Relaxed surfaces of V6SiC3 (P21/m)

Miller indices refer to the conventional cell with roughly a = 8.7 Å, b = 3.0 Å, c = 8.8 Å, beta = 108.6°. A slab's termination, or an adsorbate's site, needn't be the most stable one. Unless it was free, the lattice is the bulk crystal's, which may come from another functional.

A (20-1) slab (12 C, 4 Si and 24 V atoms), relaxed in r2SCAN:
40
Lattice="2.9855 0 0 0 16.9409 0 0 0 22.5318" pbc="T T F"
Si 0.746 6.08 7.183
V 0.746 14.072 7.784
V 2.239 7.987 7.968
C 0.746 9.401 7.969
V 2.239 16.756 8.131
V 2.239 10.706 8.408
V 2.239 4.533 8.503
C 2.239 12.981 8.541
V 0.746 2.276 8.601
C 0.746 15.752 8.912
C 2.239 1.243 9.473
V 0.746 6.252 9.728
C 0.746 4.006 9.848
V 0.746 12.3 9.797
V 2.239 14.698 9.817
C 2.239 7.586 9.962
V 0.746 8.991 10.017
V 0.746 0.196 10.481
V 2.239 2.899 10.715
Si 2.239 10.67 10.918
Si 0.746 13.951 11.614
V 0.746 4.781 11.817
V 2.239 7.484 12.051
V 2.239 15.63 12.515
C 0.746 0.094 12.57
C 2.239 3.674 12.684
V 0.746 9.923 12.715
V 2.239 12.32 12.735
V 2.239 1.428 12.804
C 0.746 6.437 13.059
C 2.239 8.868 13.62
V 2.239 5.404 13.93
V 0.746 3.147 14.029
C 0.746 11.64 13.991
V 0.746 13.915 14.123
V 0.746 7.865 14.401
C 2.239 15.219 14.563
V 0.746 16.634 14.564
V 2.239 10.549 14.747
Si 2.239 1.6 15.349

A (20-1) slab with H added as an adsorbate (36 C, 1 H, 12 Si and 72 V atoms), relaxed in r2SCAN with the first 60 atoms held:
121
Lattice="8.9565 0 0 0 16.9409 0 0 0 22.5318" pbc="T T F"
Si 0.746 6.08 5.933
Si 3.732 6.08 5.933
Si 6.717 6.08 5.933
V 0.746 14.072 6.534
V 3.732 14.072 6.534
V 6.717 14.072 6.534
V 2.239 7.987 6.718
V 5.225 7.987 6.718
V 8.21 7.987 6.718
C 0.746 9.401 6.719
C 3.732 9.401 6.719
C 6.717 9.401 6.719
V 2.239 16.756 6.881
V 5.225 16.756 6.881
V 8.21 16.756 6.881
V 2.239 10.706 7.158
V 5.225 10.706 7.158
V 8.21 10.706 7.158
V 2.239 4.533 7.253
V 5.225 4.533 7.253
V 8.21 4.533 7.253
C 2.239 12.981 7.291
C 5.225 12.981 7.291
C 8.21 12.981 7.291
V 0.746 2.276 7.351
V 3.732 2.276 7.351
V 6.717 2.276 7.351
C 0.746 15.752 7.662
C 3.732 15.752 7.662
C 6.717 15.752 7.662
C 2.239 1.243 8.223
C 5.225 1.243 8.223
C 8.21 1.243 8.223
V 0.746 6.252 8.478
V 3.732 6.252 8.478
V 6.717 6.252 8.478
V 0.746 12.3 8.547
V 3.732 12.3 8.547
V 6.717 12.3 8.547
C 0.746 4.006 8.598
C 3.732 4.006 8.598
C 6.717 4.006 8.598
V 2.239 14.698 8.567
V 5.225 14.698 8.567
V 8.21 14.698 8.567
C 2.239 7.586 8.712
C 5.225 7.586 8.712
C 8.21 7.586 8.712
V 0.746 8.991 8.767
V 3.732 8.991 8.767
V 6.717 8.991 8.767
V 0.746 0.196 9.231
V 3.732 0.196 9.231
V 6.717 0.196 9.231
V 2.239 2.899 9.465
V 5.225 2.899 9.465
V 8.21 2.899 9.465
Si 2.239 10.67 9.668
Si 5.225 10.67 9.668
Si 8.21 10.67 9.668
Si 0.746 13.951 10.363
Si 3.733 13.951 10.363
Si 6.717 13.951 10.364
V 0.755 4.78 10.574
V 3.723 4.78 10.574
V 6.717 4.777 10.566
V 2.239 7.484 10.79
V 5.224 7.49 10.805
V 8.211 7.49 10.805
C 0.747 0.093 11.32
C 3.732 0.093 11.32
C 6.717 0.093 11.32
V 2.239 15.629 11.265
V 5.225 15.63 11.266
V 8.21 15.63 11.266
C 2.239 3.665 11.435
C 5.222 3.675 11.434
C 8.213 3.675 11.434
V 0.739 9.92 11.466
V 3.74 9.92 11.466
V 6.717 9.919 11.466
V 2.239 12.321 11.482
V 5.226 12.319 11.484
V 8.209 12.319 11.484
V 2.239 1.429 11.555
V 5.224 1.427 11.554
V 8.21 1.427 11.554
C 0.743 6.438 11.796
C 3.735 6.438 11.796
C 6.717 6.438 11.8
C 2.239 8.882 12.343
C 5.239 8.869 12.371
C 8.196 8.869 12.371
V 2.239 5.417 12.705
V 5.228 5.405 12.675
V 8.207 5.405 12.675
C 0.747 11.641 12.74
C 3.731 11.641 12.74
C 6.717 11.635 12.74
V 0.747 3.147 12.78
V 3.731 3.147 12.78
V 6.717 3.145 12.78
V 0.747 13.917 12.873
V 3.731 13.917 12.873
V 6.717 13.916 12.875
V 0.768 7.864 13.147
V 3.71 7.864 13.147
V 6.717 7.849 13.154
C 2.239 15.22 13.314
C 5.225 15.222 13.313
C 8.21 15.222 13.313
V 0.747 16.638 13.314
V 3.731 16.638 13.314
V 6.717 16.636 13.314
V 2.239 10.548 13.496
V 5.219 10.553 13.5
V 8.216 10.553 13.5
H 2.239 6.852 13.943
Si 2.239 1.601 14.1
Si 5.221 1.601 14.101
Si 8.213 1.601 14.101

A (20-1) slab with H added as an adsorbate (36 C, 1 H, 12 Si and 72 V atoms), relaxed in r2SCAN with the first 60 atoms held:
121
Lattice="8.9565 0 0 0 16.9409 0 0 0 22.5318" pbc="T T F"
Si 0.746 6.08 5.933
Si 3.732 6.08 5.933
Si 6.717 6.08 5.933
V 0.746 14.072 6.534
V 3.732 14.072 6.534
V 6.717 14.072 6.534
V 2.239 7.987 6.718
V 5.225 7.987 6.718
V 8.21 7.987 6.718
C 0.746 9.401 6.719
C 3.732 9.401 6.719
C 6.717 9.401 6.719
V 2.239 16.756 6.881
V 5.225 16.756 6.881
V 8.21 16.756 6.881
V 2.239 10.706 7.158
V 5.225 10.706 7.158
V 8.21 10.706 7.158
V 2.239 4.533 7.253
V 5.225 4.533 7.253
V 8.21 4.533 7.253
C 2.239 12.981 7.291
C 5.225 12.981 7.291
C 8.21 12.981 7.291
V 0.746 2.276 7.351
V 3.732 2.276 7.351
V 6.717 2.276 7.351
C 0.746 15.752 7.662
C 3.732 15.752 7.662
C 6.717 15.752 7.662
C 2.239 1.243 8.223
C 5.225 1.243 8.223
C 8.21 1.243 8.223
V 0.746 6.252 8.478
V 3.732 6.252 8.478
V 6.717 6.252 8.478
V 0.746 12.3 8.547
V 3.732 12.3 8.547
V 6.717 12.3 8.547
C 0.746 4.006 8.598
C 3.732 4.006 8.598
C 6.717 4.006 8.598
V 2.239 14.698 8.567
V 5.225 14.698 8.567
V 8.21 14.698 8.567
C 2.239 7.586 8.712
C 5.225 7.586 8.712
C 8.21 7.586 8.712
V 0.746 8.991 8.767
V 3.732 8.991 8.767
V 6.717 8.991 8.767
V 0.746 0.196 9.231
V 3.732 0.196 9.231
V 6.717 0.196 9.231
V 2.239 2.899 9.465
V 5.225 2.899 9.465
V 8.21 2.899 9.465
Si 2.239 10.67 9.668
Si 5.225 10.67 9.668
Si 8.21 10.67 9.668
Si 0.746 13.946 10.365
Si 3.732 13.948 10.365
Si 6.717 13.948 10.365
V 0.746 4.779 10.568
V 3.732 4.778 10.567
V 6.718 4.778 10.567
V 2.232 7.472 10.804
V 5.225 7.483 10.798
V 8.217 7.472 10.804
C 0.746 0.094 11.32
C 3.732 0.093 11.32
C 6.717 0.093 11.32
V 2.239 15.629 11.263
V 5.225 15.629 11.264
V 8.21 15.629 11.263
C 2.239 3.674 11.437
C 5.225 3.671 11.434
C 8.21 3.674 11.437
V 0.746 9.914 11.445
V 3.731 9.932 11.473
V 6.718 9.932 11.473
V 2.249 12.313 11.492
V 5.225 12.32 11.496
V 8.2 12.313 11.492
V 2.24 1.428 11.555
V 5.225 1.427 11.554
V 8.21 1.428 11.555
C 0.746 6.428 11.816
C 3.732 6.434 11.803
C 6.717 6.434 11.803
C 2.248 8.855 12.338
C 8.201 8.855 12.338
C 5.225 8.864 12.365
V 2.243 5.405 12.683
V 5.225 5.402 12.676
V 8.206 5.405 12.683
C 0.746 11.638 12.713
V 0.746 3.146 12.783
V 3.732 3.144 12.78
V 6.718 3.144 12.78
C 3.732 11.64 12.759
C 6.717 11.64 12.759
V 0.746 13.922 12.868
V 3.735 13.918 12.873
V 6.715 13.918 12.873
V 3.733 7.858 13.146
V 6.716 7.858 13.146
V 0.746 7.901 13.164
C 2.24 15.222 13.311
C 5.225 15.226 13.313
C 8.21 15.222 13.311
V 0.746 16.639 13.314
V 3.732 16.638 13.314
V 6.717 16.638 13.314
V 2.199 10.507 13.496
V 5.225 10.541 13.503
V 8.25 10.507 13.496
Si 2.238 1.601 14.102
Si 5.225 1.6 14.1
Si 8.211 1.601 14.102
H 0.746 9.595 14.41

A (20-1) slab with N added as an adsorbate (36 C, 1 N, 12 Si and 72 V atoms), relaxed in r2SCAN with the first 60 atoms held:
121
Lattice="8.9565 0 0 0 16.9409 0 0 0 22.5318" pbc="T T F"
Si 0.746 6.08 5.933
Si 3.732 6.08 5.933
Si 6.717 6.08 5.933
V 0.746 14.072 6.534
V 3.732 14.072 6.534
V 6.717 14.072 6.534
V 2.239 7.987 6.718
V 5.225 7.987 6.718
V 8.21 7.987 6.718
C 0.746 9.401 6.719
C 3.732 9.401 6.719
C 6.717 9.401 6.719
V 2.239 16.756 6.881
V 5.225 16.756 6.881
V 8.21 16.756 6.881
V 2.239 10.706 7.158
V 5.225 10.706 7.158
V 8.21 10.706 7.158
V 2.239 4.533 7.253
V 5.225 4.533 7.253
V 8.21 4.533 7.253
C 2.239 12.981 7.291
C 5.225 12.981 7.291
C 8.21 12.981 7.291
V 0.746 2.276 7.351
V 3.732 2.276 7.351
V 6.717 2.276 7.351
C 0.746 15.752 7.662
C 3.732 15.752 7.662
C 6.717 15.752 7.662
C 2.239 1.243 8.223
C 5.225 1.243 8.223
C 8.21 1.243 8.223
V 0.746 6.252 8.478
V 3.732 6.252 8.478
V 6.717 6.252 8.478
V 0.746 12.3 8.547
V 3.732 12.3 8.547
V 6.717 12.3 8.547
C 0.746 4.006 8.598
C 3.732 4.006 8.598
C 6.717 4.006 8.598
V 2.239 14.698 8.567
V 5.225 14.698 8.567
V 8.21 14.698 8.567
C 2.239 7.586 8.712
C 5.225 7.586 8.712
C 8.21 7.586 8.712
V 0.746 8.991 8.767
V 3.732 8.991 8.767
V 6.717 8.991 8.767
V 0.746 0.196 9.231
V 3.732 0.196 9.231
V 6.717 0.196 9.231
V 2.239 2.899 9.465
V 5.225 2.899 9.465
V 8.21 2.899 9.465
Si 2.239 10.67 9.668
Si 5.225 10.67 9.668
Si 8.21 10.67 9.668
Si 0.746 13.939 10.369
Si 3.722 13.945 10.368
Si 6.727 13.945 10.368
V 0.746 4.773 10.562
V 3.73 4.777 10.569
V 6.719 4.777 10.569
V 2.208 7.465 10.814
V 5.225 7.484 10.79
V 8.241 7.465 10.814
C 0.746 0.094 11.321
C 3.733 0.088 11.32
C 6.716 0.088 11.32
V 2.238 15.628 11.266
V 5.225 15.622 11.264
V 8.212 15.628 11.266
C 2.239 3.674 11.44
C 5.225 3.67 11.431
C 8.21 3.674 11.44
V 0.746 9.908 11.411
V 3.739 9.925 11.461
V 6.71 9.925 11.461
V 2.248 12.299 11.507
V 5.225 12.337 11.481
V 8.202 12.299 11.507
V 2.241 1.426 11.554
V 5.225 1.423 11.554
V 8.208 1.426 11.554
C 3.727 6.43 11.79
C 6.722 6.43 11.79
C 0.746 6.436 11.862
C 2.261 8.868 12.322
C 8.188 8.868 12.322
C 5.225 8.869 12.362
V 2.229 5.412 12.684
V 5.225 5.401 12.677
V 8.22 5.412 12.684
C 0.747 11.63 12.706
V 0.746 3.138 12.781
V 3.733 3.148 12.78
V 6.716 3.148 12.78
C 3.733 11.621 12.754
C 6.716 11.621 12.754
V 0.746 13.927 12.867
V 3.73 13.898 12.883
V 6.719 13.899 12.883
V 3.753 7.836 13.123
V 6.696 7.836 13.123
V 0.746 8.05 13.288
C 2.24 15.221 13.31
C 5.225 15.21 13.314
C 8.21 15.221 13.31
V 0.747 16.646 13.318
V 3.736 16.629 13.313
V 6.713 16.629 13.313
V 5.225 10.559 13.495
V 2.101 10.432 13.563
V 8.348 10.431 13.563
Si 2.253 1.599 14.1
Si 5.224 1.596 14.099
Si 8.197 1.599 14.1
N 0.747 9.553 14.53

A (20-1) slab with N added as an adsorbate (36 C, 1 N, 12 Si and 72 V atoms), relaxed in r2SCAN with the first 60 atoms held:
121
Lattice="8.9565 0 0 0 16.9409 0 0 0 22.5318" pbc="T T F"
Si 0.746 6.08 5.933
Si 3.732 6.08 5.933
Si 6.717 6.08 5.933
V 0.746 14.072 6.534
V 3.732 14.072 6.534
V 6.717 14.072 6.534
V 2.239 7.987 6.718
V 5.225 7.987 6.718
V 8.21 7.987 6.718
C 0.746 9.401 6.719
C 3.732 9.401 6.719
C 6.717 9.401 6.719
V 2.239 16.756 6.881
V 5.225 16.756 6.881
V 8.21 16.756 6.881
V 2.239 10.706 7.158
V 5.225 10.706 7.158
V 8.21 10.706 7.158
V 2.239 4.533 7.253
V 5.225 4.533 7.253
V 8.21 4.533 7.253
C 2.239 12.981 7.291
C 5.225 12.981 7.291
C 8.21 12.981 7.291
V 0.746 2.276 7.351
V 3.732 2.276 7.351
V 6.717 2.276 7.351
C 0.746 15.752 7.662
C 3.732 15.752 7.662
C 6.717 15.752 7.662
C 2.239 1.243 8.223
C 5.225 1.243 8.223
C 8.21 1.243 8.223
V 0.746 6.252 8.478
V 3.732 6.252 8.478
V 6.717 6.252 8.478
V 0.746 12.3 8.547
V 3.732 12.3 8.547
V 6.717 12.3 8.547
C 0.746 4.006 8.598
C 3.732 4.006 8.598
C 6.717 4.006 8.598
V 2.239 14.698 8.567
V 5.225 14.698 8.567
V 8.21 14.698 8.567
C 2.239 7.586 8.712
C 5.225 7.586 8.712
C 8.21 7.586 8.712
V 0.746 8.991 8.767
V 3.732 8.991 8.767
V 6.717 8.991 8.767
V 0.746 0.196 9.231
V 3.732 0.196 9.231
V 6.717 0.196 9.231
V 2.239 2.899 9.465
V 5.225 2.899 9.465
V 8.21 2.899 9.465
Si 2.239 10.67 9.668
Si 5.225 10.67 9.668
Si 8.21 10.67 9.668
Si 0.742 13.953 10.362
Si 3.736 13.953 10.362
Si 6.717 13.952 10.363
V 0.748 4.779 10.576
V 3.731 4.779 10.576
V 6.717 4.783 10.566
V 2.239 7.489 10.787
V 5.216 7.504 10.819
V 8.219 7.504 10.819
C 0.747 0.09 11.317
C 3.731 0.09 11.317
C 6.717 0.094 11.319
V 2.239 15.624 11.265
V 5.226 15.629 11.266
V 8.208 15.629 11.266
C 2.239 3.678 11.446
C 5.225 3.666 11.424
C 8.209 3.666 11.424
V 5.22 1.427 11.549
V 8.215 1.427 11.549
V 0.737 9.925 11.465
V 3.742 9.925 11.465
V 6.717 9.931 11.452
V 2.239 12.324 11.47
V 5.228 12.32 11.483
V 8.207 12.32 11.483
V 2.239 1.425 11.551
C 0.747 6.446 11.787
C 3.731 6.446 11.787
C 6.717 6.454 11.801
C 2.239 8.907 12.334
C 5.235 8.876 12.385
C 8.2 8.876 12.385
V 5.236 5.39 12.648
V 8.199 5.39 12.648
C 0.746 11.649 12.732
C 3.732 11.649 12.732
C 6.717 11.641 12.739
V 0.75 3.144 12.762
V 3.728 3.144 12.762
V 6.717 3.147 12.778
V 2.239 5.511 12.806
V 0.746 13.918 12.874
V 3.733 13.918 12.874
V 6.717 13.92 12.874
V 0.859 7.822 13.214
V 3.62 7.822 13.214
V 6.717 7.868 13.157
C 2.239 15.218 13.315
C 5.225 15.223 13.316
C 8.21 15.223 13.316
V 0.75 16.634 13.311
V 3.729 16.634 13.311
V 6.717 16.641 13.313
V 5.218 10.548 13.496
V 8.217 10.548 13.496
V 2.239 10.59 13.49
Si 2.239 1.604 14.102
Si 5.211 1.606 14.092
Si 8.224 1.606 14.092
N 2.239 6.832 14.085

A (20-1) slab (18 C, 6 Si and 36 V atoms), relaxed in r2SCAN:
60
Lattice="2.9855 0 0 0 16.9409 0 0 0 26.8055" pbc="T T F"
Si 0.746 6.127 7.215
V 0.746 14.024 7.782
V 2.239 7.984 8.046
C 0.746 9.387 8.056
V 2.239 16.74 8.054
V 0.746 2.324 8.533
V 2.239 4.584 8.495
V 2.239 10.688 8.485
C 2.239 12.929 8.556
C 0.746 15.746 8.856
C 2.239 1.276 9.36
C 0.746 4.028 9.822
V 0.746 6.26 9.784
V 0.746 12.269 9.832
V 2.239 14.693 9.769
C 2.239 7.585 10.052
V 0.746 8.981 10.11
V 0.746 0.24 10.362
V 2.239 2.921 10.656
Si 2.239 10.655 11.01
Si 0.746 13.923 11.594
V 0.746 4.751 11.829
V 2.239 7.515 12.167
C 0.746 0.095 12.414
V 2.239 15.664 12.389
V 2.239 1.433 12.689
C 2.239 3.663 12.683
V 0.746 9.933 12.85
V 2.239 12.296 12.762
C 0.746 6.471 13.061
C 2.239 8.889 13.744
V 0.746 3.064 14.043
V 2.239 5.427 13.956
C 0.746 11.697 14.123
V 0.746 13.927 14.116
C 2.239 15.265 14.392
V 0.746 16.637 14.417
V 0.746 7.845 14.639
V 2.239 10.609 14.977
Si 2.239 1.437 15.211
Si 0.746 4.704 15.796
V 0.746 12.439 16.149
V 2.239 15.119 16.444
V 2.239 6.378 16.696
C 0.746 7.775 16.753
V 0.746 0.667 17.036
V 2.239 3.091 16.973
V 2.239 9.099 17.021
C 2.239 11.331 16.984
C 0.746 14.084 17.446
C 2.239 16.555 17.95
C 0.746 2.431 18.249
V 0.746 4.672 18.32
V 0.746 10.775 18.311
V 2.239 13.036 18.273
C 2.239 5.973 18.749
V 0.746 7.375 18.76
V 0.746 15.561 18.752
V 2.239 1.336 19.023
Si 2.239 9.233 19.591

A (20-1) slab with Si2 beyond the crystal's formula (18 C, 8 Si and 36 V atoms), relaxed in r2SCAN:
62
Lattice="2.9855 0 0 0 16.9409 0 0 0 27.9567" pbc="T T F"
Si 2.239 2.194 7.311
Si 0.746 6.121 7.785
V 0.746 14.001 8.292
V 2.239 7.972 8.608
C 0.746 9.372 8.618
V 2.239 16.884 8.647
V 2.239 4.361 8.747
V 2.239 10.673 9.029
C 2.239 12.925 9.072
V 0.746 2.267 9.335
C 0.746 15.757 9.324
C 2.239 1.212 10.249
C 0.746 4.137 10.333
V 2.239 14.703 10.264
V 0.746 6.183 10.353
V 0.746 12.288 10.361
C 2.239 7.516 10.613
V 0.746 8.914 10.677
V 0.746 0.078 10.986
V 2.239 3.097 11.239
Si 2.239 10.648 11.522
Si 0.746 13.963 12.114
V 0.746 4.774 12.488
V 2.239 7.481 12.739
C 0.746 0.111 13.004
V 2.239 15.659 12.978
V 2.239 1.455 13.285
C 2.239 3.663 13.333
V 2.239 12.315 13.271
V 0.746 9.923 13.357
C 0.746 6.472 13.692
C 2.239 8.888 14.265
V 2.239 5.436 14.6
C 0.746 11.697 14.624
V 0.746 3.045 14.686
V 0.746 13.904 14.672
C 2.239 15.249 14.953
V 0.746 16.642 14.979
V 0.746 7.879 15.218
V 2.239 10.586 15.469
Si 2.239 1.397 15.843
Si 0.746 4.712 16.434
V 0.746 12.263 16.717
V 2.239 15.282 16.971
V 2.239 6.446 17.279
C 0.746 7.843 17.343
V 2.239 3.071 17.596
V 2.239 9.176 17.604
C 2.239 11.223 17.624
V 0.746 0.657 17.692
C 0.746 14.148 17.708
V 2.239 13.093 18.622
C 2.239 16.543 18.632
C 0.746 2.434 18.885
V 0.746 4.687 18.927
V 0.746 10.999 19.21
C 2.239 5.988 19.338
V 0.746 7.387 19.349
V 0.746 15.417 19.309
V 2.239 1.359 19.665
Si 2.239 9.239 20.171
Si 0.746 13.166 20.646

A (20-1) slab with V2 beyond the crystal's formula (18 C, 6 Si and 38 V atoms), relaxed in r2SCAN:
62
Lattice="2.9855 0 0 0 16.9409 0 0 0 28.5857" pbc="T T F"
V 0.698 2.685 7.954
Si 0.698 13.712 8.096
V 0.698 4.876 8.527
V 2.191 15.564 8.915
C 0.698 16.914 8.905
V 2.191 7.561 8.96
C 2.191 3.586 9.249
V 2.191 1.315 9.336
V 2.191 12.216 9.401
V 0.698 10.012 9.471
C 0.698 6.542 9.713
C 2.191 8.972 10.318
V 2.191 5.387 10.557
V 0.698 3.03 10.69
V 0.698 13.894 10.689
C 0.698 11.708 10.763
C 2.191 15.218 10.945
V 0.698 16.609 10.991
V 0.698 7.918 11.277
V 2.191 10.611 11.604
Si 2.191 1.386 11.847
Si 0.698 4.702 12.416
V 0.698 12.417 12.784
V 2.191 15.168 13.068
V 2.191 6.406 13.271
C 0.698 7.779 13.324
V 2.191 3.058 13.569
V 2.191 9.11 13.626
C 2.191 11.321 13.641
V 0.698 0.682 13.701
C 0.698 14.143 13.989
C 2.191 16.576 14.596
C 0.698 2.458 14.945
V 2.191 13.097 14.885
V 0.698 4.669 14.96
V 0.698 10.721 15.016
C 2.191 5.999 15.261
V 0.698 7.372 15.314
V 0.698 15.551 15.518
V 2.191 1.361 15.801
Si 2.191 9.076 16.169
Si 0.698 12.393 16.739
V 0.698 3.167 16.982
V 2.191 5.86 17.308
V 2.191 14.111 17.594
C 0.698 15.502 17.64
C 2.191 2.071 17.823
V 2.191 10.748 17.896
V 2.191 16.826 17.897
V 0.698 8.392 18.029
C 0.698 4.806 18.268
C 2.191 7.237 18.873
V 2.191 3.766 19.115
V 0.698 1.563 19.185
C 0.698 10.193 19.337
V 0.698 12.464 19.25
V 0.698 6.217 19.626
C 2.191 13.805 19.681
V 0.698 15.155 19.671
V 2.191 8.902 20.059
Si 2.191 0.067 20.489
V 2.191 11.094 20.632
